Relaxed structures: bilayer MnSiTe3

The layers stand free in vacuum.

One layer alone (2 Mn, 2 Si and 6 Te atoms), relaxed in r2SCAN+rVV10:
10
Lattice="6.8348 0 0 -3.4174 5.9191 0 0 0 25.92" pbc="T T F"
Te 2.209 0.123 14.646
Te 5.624 1.852 14.646
Te 2.419 3.945 14.646
Si 0 3.946 15.289
Mn 0 0 16.435
Mn 3.417 1.973 16.434
Si 0 3.946 17.582
Te 4.625 0.124 18.223
Te 1.212 1.852 18.223
Te 4.415 3.944 18.223
